Relaxed structures from a DFT study of Cd on Cu's site at the extrinsic stacking fault on (111) in Cu (Fm-3m)

They can include metastable forms and reference structures, such as a clean host or a free molecule. Learned potentials proposed many of the starting structures, and made any amorphous part.

A guest at one site (CdCu155), relaxed in r2SCAN:
156
Lattice="7.5852 -4.3793 0 0 8.7586 0 0 0 26.8477" pbc="T T T"
Cu 5.057 -2.92 2.052
Cu 1.264 -0.73 2.051
Cu 3.793 -0.73 2.051
Cu 6.321 -0.73 2.051
Cu 0 1.46 2.051
Cu 2.528 1.46 2.05
Cu 5.057 1.46 2.051
Cu 1.264 3.649 2.051
Cu 3.792 3.649 2.051
Cu 6.321 3.649 2.051
Cu 0 5.839 2.052
Cu 2.528 5.839 2.051
Cu 6.322 -3.649 4.11
Cu 2.528 -1.46 4.109
Cu 5.056 -1.459 4.11
Cu 1.265 0.73 4.109
Cu 3.792 0.73 4.109
Cu 6.32 0.73 4.11
Cu -0.001 2.92 4.109
Cu 2.528 2.919 4.109
Cu 5.057 2.92 4.109
Cu 1.264 5.108 4.11
Cu 3.793 5.108 4.11
Cu 0.001 7.299 4.11
Cu 6.319 -2.187 6.168
Cu 0.001 0.001 6.169
Cu 2.528 -0.001 6.167
Cu 5.055 0.001 6.169
Cu 7.582 0.001 6.168
Cu 1.263 2.19 6.167
Cu 3.794 2.19 6.167
Cu 6.323 2.192 6.168
Cu 2.528 4.378 6.169
Cu 5.06 4.38 6.168
Cu 1.265 6.566 6.168
Cu 3.792 6.566 6.168
Cu 5.057 -2.92 8.23
Cu 7.577 -2.914 8.222
Cu 3.792 -0.74 8.222
Cu 6.318 -0.728 8.233
Cu 2.528 1.46 8.22
Cu 5.065 1.465 8.222
Cu 1.255 3.654 8.222
Cu 3.801 3.654 8.222
Cu 6.324 3.651 8.233
Cu 0 5.839 8.23
Cu 2.528 5.836 8.233
Cu 1.265 8.019 8.222
Cu 1.226 0.708 10.247
Cu 3.831 0.708 10.247
Cu 2.528 2.964 10.247
Cu 2.528 -1.451 10.309
Cu 5.07 -1.468 10.303
Cu 6.334 0.722 10.303
Cu 0.008 2.915 10.309
Cu 5.049 2.915 10.309
Cu 7.572 2.912 10.303
Cu 1.264 5.125 10.303
Cu 3.793 5.125 10.303
Cu 6.308 5.102 10.303
Cu 5.057 -2.92 12.387
Cu 7.515 -2.92 12.387
Cu 3.828 -0.791 12.387
Cu 6.321 -0.73 12.387
Cd 2.528 1.46 12.387
Cu 5.127 1.46 12.387
Cu 6.321 3.649 12.387
Cu 1.229 3.71 12.387
Cu 3.828 3.71 12.387
Cu 0 5.839 12.387
Cu 2.528 5.839 12.387
Cu 1.229 7.968 12.387
Cu 6.308 -2.182 14.47
Cu 0.008 0.004 14.464
Cu 2.528 -0.044 14.526
Cu 5.049 0.004 14.464
Cu 7.572 0.008 14.47
Cu 1.226 2.212 14.526
Cu 3.831 2.212 14.526
Cu 6.334 2.197 14.47
Cu 2.528 4.371 14.464
Cu 5.07 4.387 14.47
Cu 1.264 6.554 14.47
Cu 3.793 6.554 14.47
Cu 5.057 -2.92 16.543
Cu 6.324 -0.732 16.54
Cu 6.318 3.648 16.54
Cu 0 5.839 16.543
Cu 2.528 5.843 16.54
Cu 7.577 -2.925 16.551
Cu 3.801 -0.735 16.551
Cu 2.528 1.46 16.553
Cu 5.065 1.454 16.551
Cu 1.265 3.659 16.551
Cu 3.792 3.659 16.551
Cu 1.255 8.024 16.551
Cu 2.528 -1.458 18.604
Cu 5.06 -1.46 18.605
Cu 1.263 0.729 18.606
Cu 3.794 0.729 18.606
Cu 6.323 0.727 18.605
Cu 0.001 2.919 18.604
Cu 2.528 2.921 18.606
Cu 5.055 2.919 18.604
Cu 7.582 2.919 18.605
Cu 1.265 5.112 18.605
Cu 3.792 5.112 18.605
Cu 6.319 5.107 18.605
Cu 3.793 -2.189 20.663
Cu 6.322 -2.19 20.663
Cu -0.001 0 20.664
Cu 2.528 0 20.664
Cu 5.057 0 20.664
Cu 1.265 2.189 20.664
Cu 3.792 2.189 20.664
Cu 6.32 2.189 20.663
Cu 0.001 4.379 20.663
Cu 2.528 4.38 20.664
Cu 5.056 4.379 20.663
Cu 1.264 6.57 20.663
Cu 5.057 -2.92 22.721
Cu 1.264 -0.73 22.722
Cu 3.792 -0.73 22.722
Cu 6.321 -0.73 22.722
Cu 0 1.46 22.722
Cu 2.528 1.46 22.723
Cu 5.057 1.46 22.722
Cu 1.264 3.649 22.722
Cu 3.793 3.649 22.722
Cu 6.321 3.649 22.722
Cu 0 5.839 22.721
Cu 2.528 5.839 22.722
Cu 6.321 -3.649 24.781
Cu 2.528 -1.46 24.781
Cu 5.057 -1.46 24.781
Cu 1.264 0.73 24.781
Cu 3.793 0.73 24.781
Cu 6.321 0.73 24.781
Cu 0 2.92 24.781
Cu 2.528 2.92 24.781
Cu 5.057 2.92 24.781
Cu 1.264 5.109 24.781
Cu 3.793 5.109 24.781
Cu 0 7.299 24.781
Cu 3.793 -2.19 26.84
Cu 6.321 -2.19 26.84
Cu 0 0 26.84
Cu 2.528 0 26.839
Cu 5.057 0 26.84
Cu 1.264 2.19 26.839
Cu 3.793 2.19 26.839
Cu 6.321 2.19 26.84
Cu 0 4.379 26.84
Cu 2.528 4.379 26.84
Cu 5.057 4.379 26.84
Cu 1.264 6.569 26.84

A guest at one site (CdCu155), relaxed in r2SCAN:
156
Lattice="7.5852 -4.3793 0 0 8.7586 0 0 0 26.8477" pbc="T T T"
Cu 5.055 -2.919 2.048
Cu 7.584 -2.919 2.042
Cu 3.791 -0.729 2.044
Cu 6.319 -0.729 2.048
Cu 2.529 1.46 2.042
Cu 5.058 1.461 2.048
Cu 1.264 3.648 2.044
Cu 3.794 3.65 2.048
Cu 6.322 3.65 2.044
Cu 0 5.837 2.048
Cu 2.528 5.837 2.048
Cu 1.264 8.028 2.042
Cu 6.32 -3.647 4.101
Cu 5.05 -1.456 4.106
Cu 7.583 -1.46 4.101
Cu 1.264 0.73 4.095
Cu 3.794 0.732 4.101
Cu 6.321 0.73 4.113
Cu 2.531 2.919 4.101
Cu 5.063 2.923 4.106
Cu 1.264 5.102 4.106
Cu 3.793 5.109 4.113
Cu 0.001 7.297 4.101
Cu 2.527 7.297 4.101
Cu 6.306 -2.181 6.153
Cu 2.529 0 6.151
Cu 5.05 0.006 6.174
Cu 7.583 -0.009 6.174
Cu 1.264 2.191 6.151
Cu 3.808 2.199 6.153
Cu 6.33 2.192 6.174
Cu 2.53 4.371 6.174
Cu 5.063 4.385 6.174
Cu 7.584 4.379 6.151
Cu 1.264 6.551 6.153
Cu 3.784 6.572 6.174
Cu 5.042 -2.908 8.234
Cu 7.547 -2.898 8.174
Cu 3.781 -0.723 8.243
Cu 6.304 -0.723 8.234
Cu 2.566 1.482 8.174
Cu 5.071 1.471 8.234
Cu 1.264 3.636 8.243
Cu 3.809 3.656 8.234
Cu 6.332 3.656 8.243
Cu 0.002 5.821 8.234
Cu 2.526 5.821 8.234
Cu 1.264 7.985 8.174
Cu 5.05 -1.456 10.319
Cu 7.542 -1.403 10.319
Cd 1.264 0.73 10.318
Cu 3.863 0.739 10.319
Cu 6.321 0.73 10.319
Cu 5.064 2.924 10.319
Cu 7.558 2.854 10.319
Cu 2.572 2.976 10.319
Cu 1.264 5.101 10.319
Cu 3.793 5.109 10.319
Cu 6.251 5.119 10.319
Cu 2.555 7.233 10.319
Cu 5.042 -2.909 12.403
Cu 3.782 -0.724 12.394
Cu 6.304 -0.723 12.403
Cu 5.071 1.471 12.403
Cu 1.264 3.637 12.394
Cu 3.809 3.657 12.403
Cu 6.332 3.656 12.394
Cu 0.002 5.821 12.403
Cu 2.526 5.821 12.403
Cu 7.547 -2.898 12.461
Cu 2.566 1.482 12.461
Cu 1.264 7.985 12.461
Cu 6.307 -2.181 14.487
Cu -0.001 0 14.488
Cu 2.529 0 14.488
Cu 5.051 0.006 14.468
Cu 7.583 -0.007 14.468
Cu 1.264 2.19 14.488
Cu 3.807 2.198 14.487
Cu 6.328 2.192 14.468
Cu 2.53 4.372 14.468
Cu 5.062 4.385 14.468
Cu 1.264 6.552 14.487
Cu 3.785 6.571 14.468
Cu 7.583 -2.918 16.545
Cu 3.795 -0.731 16.541
Cu 6.32 -0.727 16.541
Cu 2.53 1.461 16.545
Cu 5.06 1.459 16.541
Cu 7.584 1.458 16.541
Cu 6.319 3.648 16.541
Cu 1.264 3.652 16.541
Cu 3.794 3.652 16.541
Cu 2.53 5.837 16.541
Cu 5.054 5.839 16.541
Cu 1.264 8.026 16.545
Cu 2.529 -1.46 18.599
Cu 5.058 -1.46 18.599
Cu 1.264 0.73 18.599
Cu 3.793 0.729 18.599
Cu 6.321 0.73 18.6
Cu 0 2.921 18.599
Cu 2.528 2.921 18.599
Cu 5.056 2.919 18.599
Cu 7.584 2.919 18.599
Cu 1.264 5.11 18.599
Cu 3.793 5.109 18.6
Cu 6.32 5.109 18.599
Cu 3.793 -2.19 20.659
Cu 6.321 -2.19 20.658
Cu 0 0 20.658
Cu 2.528 0 20.658
Cu 5.057 0 20.659
Cu 1.264 2.19 20.658
Cu 3.792 2.189 20.658
Cu 6.321 2.19 20.659
Cu 0 4.38 20.659
Cu 2.528 4.38 20.659
Cu 5.057 4.379 20.659
Cu 1.264 6.569 20.658
Cu 5.057 -2.919 22.717
Cu 1.264 -0.73 22.716
Cu 3.792 -0.73 22.717
Cu 6.321 -0.73 22.717
Cu 0 1.46 22.716
Cu 2.528 1.46 22.716
Cu 5.057 1.46 22.717
Cu 1.264 3.649 22.717
Cu 3.793 3.649 22.717
Cu 6.321 3.65 22.717
Cu 0 5.839 22.717
Cu 2.528 5.839 22.717
Cu 6.321 -3.649 24.775
Cu 2.528 -1.46 24.775
Cu 5.056 -1.46 24.776
Cu 1.264 0.73 24.775
Cu 3.793 0.73 24.775
Cu 6.321 0.73 24.776
Cu 0 2.919 24.775
Cu 2.529 2.919 24.775
Cu 5.057 2.92 24.776
Cu 1.264 5.109 24.776
Cu 3.793 5.109 24.776
Cu 0 7.299 24.775
Cu 3.792 -2.19 26.835
Cu 6.32 -2.189 26.835
Cu 0 0 26.833
Cu 2.528 0 26.833
Cu 5.057 0.001 26.835
Cu 1.264 2.19 26.833
Cu 3.794 2.19 26.835
Cu 6.322 2.189 26.835
Cu 0 4.379 26.835
Cu 2.529 4.379 26.835
Cu 5.057 4.38 26.835
Cu 1.264 6.568 26.835

A guest at one site (CdCu155), relaxed in r2SCAN:
156
Lattice="7.5852 -4.3793 0 0 8.7586 0 0 0 26.8477" pbc="T T T"
Cu 5.057 -2.92 2.048
Cu 7.584 -2.917 2.037
Cu 3.791 -0.732 2.037
Cu 6.314 -0.726 2.042
Cu 2.528 1.46 2.032
Cu 5.058 1.462 2.037
Cu 1.262 3.649 2.037
Cu 3.795 3.649 2.037
Cu 6.328 3.653 2.042
Cu 0 5.839 2.048
Cu 2.528 5.831 2.042
Cu 1.266 8.027 2.037
Cu 6.327 -3.643 4.109
Cu 5.048 -1.457 4.109
Cu 7.57 -1.451 4.089
Cu 1.263 0.729 4.087
Cu 3.793 0.729 4.087
Cu 6.315 0.736 4.109
Cu 2.528 2.92 4.087
Cu 5.072 2.928 4.089
Cu 1.262 5.101 4.109
Cu 3.795 5.101 4.109
Cu 0.008 7.301 4.109
Cu 2.528 7.281 4.089
Cu 2.528 -0.045 6.11
Cu 1.226 2.212 6.11
Cu 3.831 2.212 6.11
Cu 6.307 -2.179 6.171
Cu 0.01 0.006 6.178
Cu 5.047 0.006 6.178
Cu 7.569 0.007 6.171
Cu 6.335 2.2 6.171
Cu 2.528 4.368 6.178
Cu 5.073 4.386 6.171
Cu 1.266 6.551 6.171
Cu 3.791 6.551 6.171
Cu 7.515 -2.918 8.25
Cu 3.826 -0.791 8.25
Cd 2.528 1.46 8.25
Cu 5.127 1.461 8.25
Cu 1.228 3.709 8.25
Cu 3.829 3.709 8.25
Cu 1.23 7.967 8.25
Cu 5.057 -2.92 8.251
Cu 6.32 -0.729 8.251
Cu 6.322 3.65 8.251
Cu 0 5.839 8.251
Cu 2.528 5.838 8.251
Cu 2.528 -1.451 10.331
Cu 5.069 -1.467 10.336
Cu 6.334 0.723 10.336
Cu 0.007 2.915 10.331
Cu 5.05 2.915 10.331
Cu 7.573 2.912 10.336
Cu 1.264 5.124 10.336
Cu 3.793 5.124 10.336
Cu 6.308 5.102 10.336
Cu 1.226 0.708 10.392
Cu 3.831 0.708 10.392
Cu 2.528 2.963 10.392
Cu 5.057 -2.92 12.407
Cu 7.577 -2.914 12.415
Cu 3.792 -0.74 12.415
Cu 6.318 -0.728 12.404
Cu 2.528 1.46 12.417
Cu 5.065 1.465 12.415
Cu 1.255 3.654 12.415
Cu 3.801 3.654 12.415
Cu 6.324 3.651 12.404
Cu 0 5.839 12.407
Cu 2.528 5.836 12.404
Cu 1.265 8.019 12.415
Cu 6.319 -2.187 14.473
Cu 0.001 0.001 14.472
Cu 2.528 -0.001 14.474
Cu 5.055 0.001 14.472
Cu 7.582 0.001 14.473
Cu 1.263 2.19 14.474
Cu 3.794 2.19 14.474
Cu 6.323 2.192 14.473
Cu 2.528 4.378 14.472
Cu 5.06 4.38 14.473
Cu 1.265 6.566 14.473
Cu 3.792 6.566 14.473
Cu 5.057 -2.92 16.537
Cu 1.264 -0.731 16.536
Cu 3.793 -0.731 16.536
Cu 6.32 -0.729 16.537
Cu -0.001 1.46 16.536
Cu 2.528 1.46 16.536
Cu 5.057 1.46 16.536
Cu 1.264 3.65 16.536
Cu 3.793 3.65 16.536
Cu 6.322 3.65 16.537
Cu 0 5.839 16.537
Cu 2.528 5.838 16.537
Cu 6.321 -3.649 18.595
Cu 2.528 -1.46 18.594
Cu 5.057 -1.46 18.595
Cu 1.264 0.73 18.593
Cu 3.793 0.73 18.593
Cu 6.321 0.73 18.595
Cu 0 2.92 18.594
Cu 2.528 2.92 18.593
Cu 5.057 2.92 18.594
Cu 1.264 5.109 18.595
Cu 3.793 5.109 18.595
Cu 0 7.299 18.595
Cu 3.793 -2.19 20.653
Cu 6.321 -2.19 20.653
Cu 0 0 20.653
Cu 2.528 0 20.652
Cu 5.057 0 20.653
Cu 1.264 2.19 20.652
Cu 3.793 2.19 20.652
Cu 6.321 2.19 20.653
Cu 0 4.379 20.653
Cu 2.528 4.379 20.653
Cu 5.057 4.379 20.653
Cu 1.264 6.569 20.653
Cu 5.057 -2.92 22.711
Cu 1.264 -0.73 22.711
Cu 3.792 -0.73 22.711
Cu 6.321 -0.73 22.711
Cu 0 1.46 22.711
Cu 2.528 1.46 22.71
Cu 5.057 1.46 22.711
Cu 1.264 3.649 22.711
Cu 3.793 3.649 22.711
Cu 6.321 3.65 22.711
Cu 0 5.839 22.711
Cu 2.528 5.839 22.711
Cu 6.321 -3.649 24.771
Cu 5.056 -1.46 24.771
Cu 7.584 -1.459 24.77
Cu 1.264 0.73 24.768
Cu 3.792 0.73 24.768
Cu 6.321 0.73 24.771
Cu 2.528 2.919 24.768
Cu 5.058 2.92 24.77
Cu 1.264 5.109 24.771
Cu 3.793 5.109 24.771
Cu 0.001 7.299 24.771
Cu 2.528 7.298 24.77
Cu 6.319 -2.189 26.831
Cu 0.001 0.001 26.827
Cu 2.528 -0.001 26.826
Cu 5.055 0.001 26.827
Cu 7.583 0.001 26.831
Cu 1.263 2.19 26.826
Cu 3.793 2.19 26.826
Cu 6.323 2.191 26.831
Cu 2.528 4.378 26.827
Cu 5.058 4.38 26.831
Cu 1.264 6.567 26.831
Cu 3.792 6.567 26.831

A guest at one site (CdCu155), relaxed in r2SCAN:
156
Lattice="7.5852 -4.3793 0 0 8.7586 0 0 0 26.8477" pbc="T T T"
Cu 5.057 -2.92 2.059
Cu 7.515 -2.92 2.059
Cu 3.827 -0.79 2.059
Cu 6.321 -0.73 2.059
Cd 2.528 1.46 2.059
Cu 5.127 1.46 2.059
Cu 6.321 3.649 2.059
Cu 1.229 3.71 2.059
Cu 3.827 3.71 2.059
Cu 0 5.839 2.059
Cu 2.528 5.839 2.059
Cu 1.229 7.968 2.059
Cu 5.072 -1.467 4.139
Cu 2.528 -1.449 4.132
Cu 6.335 0.72 4.139
Cu 0.009 2.914 4.132
Cu 5.047 2.914 4.132
Cu 7.57 2.913 4.139
Cu 1.266 5.126 4.139
Cu 3.791 5.126 4.139
Cu 6.307 5.099 4.139
Cu 1.226 0.708 4.199
Cu 3.831 0.708 4.199
Cu 2.528 2.964 4.199
Cu 3.795 -2.181 6.201
Cu 6.327 -2.196 6.201
Cu 2.528 -0.001 6.223
Cu 5.072 -0.009 6.221
Cu 1.263 2.19 6.223
Cu 3.793 2.19 6.223
Cu 6.315 2.184 6.201
Cu 0.008 4.377 6.201
Cu 2.528 4.397 6.221
Cu 5.049 4.377 6.201
Cu 7.57 4.37 6.221
Cu 1.262 6.577 6.201
Cu 5.057 -2.92 8.261
Cu 7.584 -2.922 8.272
Cu 3.795 -0.73 8.272
Cu 6.327 -0.734 8.268
Cu 2.528 1.46 8.277
Cu 5.058 1.458 8.272
Cu 6.314 3.646 8.268
Cu 1.266 3.651 8.272
Cu 3.791 3.651 8.272
Cu 0 5.839 8.261
Cu 2.528 5.847 8.268
Cu 1.262 8.029 8.272
Cu 2.528 -1.458 10.334
Cu 5.058 -1.46 10.331
Cu 1.264 0.73 10.336
Cu 3.793 0.73 10.336
Cu 6.322 0.729 10.331
Cu 0.001 2.919 10.334
Cu 2.528 2.92 10.336
Cu 5.056 2.919 10.334
Cu 7.584 2.919 10.331
Cu 1.264 5.111 10.331
Cu 3.793 5.111 10.331
Cu 6.32 5.108 10.331
Cu 5.057 -2.92 12.394
Cu 1.264 -0.73 12.395
Cu 3.793 -0.73 12.395
Cu 6.321 -0.73 12.394
Cu -0.001 1.46 12.395
Cu 2.528 1.46 12.396
Cu 5.057 1.46 12.395
Cu 6.321 3.649 12.394
Cu 1.264 3.65 12.395
Cu 3.793 3.65 12.395
Cu 0 5.839 12.394
Cu 2.528 5.839 12.394
Cu 3.793 -2.19 14.457
Cu 6.321 -2.189 14.457
Cu 0 0 14.457
Cu 2.528 0 14.457
Cu 5.057 0 14.457
Cu 1.264 2.19 14.457
Cu 3.793 2.19 14.457
Cu 6.321 2.19 14.457
Cu 0 4.379 14.457
Cu 2.528 4.379 14.457
Cu 5.057 4.379 14.457
Cu 1.264 6.569 14.457
Cu 5.057 -2.92 16.52
Cu 1.264 -0.73 16.52
Cu 3.793 -0.73 16.52
Cu 6.321 -0.73 16.521
Cu 0 1.46 16.52
Cu 2.528 1.46 16.519
Cu 5.057 1.46 16.52
Cu 1.264 3.65 16.52
Cu 3.793 3.65 16.52
Cu 6.321 3.65 16.521
Cu 0 5.839 16.52
Cu 2.528 5.839 16.521
Cu 6.321 -3.649 18.578
Cu 5.056 -1.46 18.578
Cu 7.584 -1.459 18.578
Cu 1.264 0.73 18.576
Cu 3.792 0.73 18.576
Cu 6.321 0.73 18.578
Cu 2.528 2.919 18.576
Cu 5.058 2.92 18.578
Cu 1.264 5.109 18.578
Cu 3.793 5.109 18.578
Cu 0 7.299 18.578
Cu 2.528 7.298 18.578
Cu 6.319 -2.189 20.638
Cu 0.001 0.001 20.635
Cu 2.528 -0.001 20.633
Cu 5.055 0.001 20.635
Cu 7.583 0.001 20.638
Cu 1.263 2.19 20.633
Cu 3.793 2.19 20.633
Cu 6.323 2.191 20.638
Cu 2.528 4.378 20.635
Cu 5.058 4.38 20.638
Cu 1.264 6.567 20.638
Cu 3.792 6.567 20.638
Cu 5.057 -2.92 22.703
Cu 7.584 -2.917 22.692
Cu 3.791 -0.732 22.692
Cu 6.314 -0.726 22.696
Cu 2.528 1.46 22.686
Cu 5.058 1.462 22.692
Cu 1.262 3.649 22.692
Cu 3.795 3.649 22.692
Cu 6.328 3.653 22.696
Cu 0 5.839 22.703
Cu 2.528 5.831 22.696
Cu 1.266 8.027 22.692
Cu 7.57 -1.451 24.744
Cu 1.263 0.729 24.742
Cu 3.793 0.729 24.742
Cu 2.528 2.921 24.742
Cu 5.072 2.928 24.744
Cu 2.528 7.281 24.744
Cu 6.327 -3.643 24.764
Cu 5.049 -1.458 24.764
Cu 6.315 0.736 24.764
Cu 1.262 5.101 24.764
Cu 3.795 5.101 24.764
Cu 0.008 7.301 24.764
Cu 6.307 -2.18 26.826
Cu 0.009 0.005 26.833
Cu 2.528 -0.044 26.766
Cu 5.047 0.005 26.833
Cu 7.57 0.007 26.826
Cu 1.226 2.212 26.766
Cu 3.831 2.212 26.766
Cu 6.335 2.2 26.826
Cu 2.528 4.368 26.833
Cu 5.072 4.386 26.826
Cu 1.266 6.552 26.826
Cu 3.791 6.552 26.826

A guest at one site (CdCu155), relaxed in r2SCAN:
156
Lattice="7.5852 -4.3793 0 0 8.7586 0 0 0 26.8477" pbc="T T T"
Cu 5.066 -2.925 2.068
Cu 1.302 -0.752 2.135
Cu 3.806 -0.74 2.075
Cu 6.323 -0.713 2.075
Cu 0 1.504 2.135
Cu 2.519 1.454 2.068
Cu 5.041 1.453 2.075
Cu 3.779 3.639 2.075
Cu 6.283 3.627 2.135
Cu 1.262 3.666 2.075
Cu 2.544 5.832 2.075
Cu 0 5.85 2.068
Cu 5.065 -1.462 4.137
Cu 3.787 0.724 4.137
Cu 6.319 0.738 4.137
Cu 2.52 2.917 4.137
Cu 1.266 5.117 4.137
Cu 3.799 5.103 4.137
Cu 6.32 -3.649 4.159
Cu 2.544 -1.469 4.157
Cu 1.265 0.73 4.159
Cu 0 2.937 4.157
Cu 5.042 2.911 4.157
Cu 0 7.298 4.159
Cu 3.799 -2.193 6.205
Cu 6.322 -2.188 6.209
Cu 0 0 6.214
Cu 2.529 -0.002 6.209
Cu 5.057 0 6.198
Cu 1.263 2.192 6.209
Cu 3.786 2.186 6.205
Cu 6.319 2.19 6.209
Cu 0 4.387 6.205
Cu 2.528 4.379 6.198
Cu 5.056 4.377 6.209
Cu 1.267 6.569 6.209
Cu 5.058 -2.92 8.265
Cu 1.265 -0.73 8.267
Cu 3.794 -0.731 8.262
Cu 6.321 -0.728 8.262
Cu 0 1.461 8.267
Cu 2.527 1.459 8.265
Cu 5.055 1.459 8.262
Cu 3.791 3.648 8.262
Cu 6.32 3.649 8.267
Cu 1.264 3.651 8.262
Cu 0 5.841 8.265
Cu 2.53 5.838 8.262
Cu 6.321 -3.649 10.329
Cu 2.529 -1.46 10.327
Cu 5.057 -1.46 10.327
Cu 1.264 0.73 10.329
Cu 3.793 0.729 10.327
Cu 6.321 0.73 10.327
Cu 0 2.92 10.327
Cu 2.528 2.92 10.327
Cu 5.056 2.919 10.327
Cu 1.265 5.109 10.327
Cu 3.793 5.109 10.327
Cu 0 7.299 10.329
Cu 5.057 -2.919 12.389
Cu 1.265 -0.73 12.39
Cu 3.793 -0.73 12.389
Cu 6.321 -0.73 12.389
Cu 0 1.46 12.39
Cu 2.529 1.46 12.389
Cu 5.057 1.46 12.389
Cu 1.264 3.649 12.389
Cu 3.793 3.649 12.389
Cu 6.321 3.649 12.39
Cu 0 5.839 12.389
Cu 2.528 5.839 12.389
Cu 3.792 -2.189 14.451
Cu 6.321 -2.19 14.451
Cu 0 0 14.45
Cu 2.529 0 14.451
Cu 5.057 0 14.451
Cu 1.264 2.19 14.451
Cu 3.793 2.19 14.451
Cu 6.321 2.189 14.451
Cu 0 4.379 14.451
Cu 2.528 4.379 14.451
Cu 5.057 4.379 14.451
Cu 1.264 6.569 14.451
Cu 5.056 -2.919 16.515
Cu 1.264 -0.73 16.513
Cu 3.792 -0.729 16.515
Cu 6.321 -0.73 16.515
Cu 0 1.46 16.513
Cu 2.529 1.46 16.515
Cu 5.057 1.46 16.515
Cu 1.265 3.649 16.515
Cu 3.793 3.65 16.515
Cu 6.321 3.649 16.513
Cu 0 5.838 16.515
Cu 2.528 5.839 16.515
Cu 6.32 -3.649 18.569
Cu 2.527 -1.459 18.571
Cu 5.055 -1.459 18.574
Cu 1.265 0.73 18.569
Cu 3.794 0.731 18.574
Cu 6.321 0.728 18.574
Cu 0 2.918 18.571
Cu 2.53 2.92 18.574
Cu 5.058 2.92 18.571
Cu 1.264 5.107 18.574
Cu 3.791 5.11 18.574
Cu 0 7.298 18.569
Cu 3.786 -2.186 20.633
Cu 6.319 -2.19 20.628
Cu 0 0 20.623
Cu 2.529 0.002 20.628
Cu 5.057 0 20.639
Cu 1.267 2.189 20.628
Cu 3.799 2.193 20.633
Cu 6.322 2.188 20.628
Cu 0 4.372 20.633
Cu 2.528 4.379 20.639
Cu 5.056 4.381 20.628
Cu 1.263 6.567 20.628
Cu 5.041 -2.911 22.679
Cu 1.265 -0.73 22.678
Cu 3.786 -0.724 22.7
Cu 6.319 -0.738 22.7
Cu 0 1.461 22.678
Cu 2.544 1.469 22.679
Cu 5.065 1.462 22.7
Cu 1.266 3.641 22.7
Cu 6.32 3.649 22.678
Cu 3.799 3.655 22.7
Cu 0 5.821 22.679
Cu 2.52 5.841 22.7
Cu 6.283 -3.627 24.702
Cu 1.302 0.752 24.702
Cu 0 7.255 24.702
Cu 2.519 -1.454 24.769
Cu 5.041 -1.453 24.762
Cu 3.806 0.74 24.762
Cu 6.323 0.713 24.762
Cu 0 2.908 24.769
Cu 2.544 2.926 24.762
Cu 5.066 2.925 24.769
Cu 1.262 5.092 24.762
Cu 3.779 5.119 24.762
Cu 3.793 -2.19 26.842
Cu 6.286 -2.129 26.842
Cd 0 0 26.843
Cu 2.598 0 26.842
Cu 5.057 0 26.842
Cu 6.286 2.129 26.842
Cu 1.299 2.25 26.842
Cu 3.793 2.19 26.842
Cu 0 4.379 26.842
Cu 2.528 4.379 26.842
Cu 4.987 4.379 26.842
Cu 1.299 6.509 26.842
